Relaxed surfaces of Ba2RhCu (P63/mmc)

Miller indices refer to the conventional cell with roughly a = 4.4 Å, c = 16.6 Å. A slab's termination, or an adsorbate's site, needn't be the most stable one. Unless it was free, the lattice is the bulk crystal's, which may come from another functional.

A (0001) slab (4 Ba, 2 Cu and 2 Rh atoms), relaxed in r2SCAN+rVV10:
8
Lattice="4.3696 0 0 -2.1848 3.7842 0 0 0 28.1836" pbc="T T F"
Ba 0 2.523 7.894
Cu 0 0 9.867
Rh 2.185 1.261 9.855
Ba 0 2.523 11.912
Ba 2.185 1.261 16.272
Cu 0 0 18.316
Rh 0 2.523 18.329
Ba 2.185 1.261 20.289
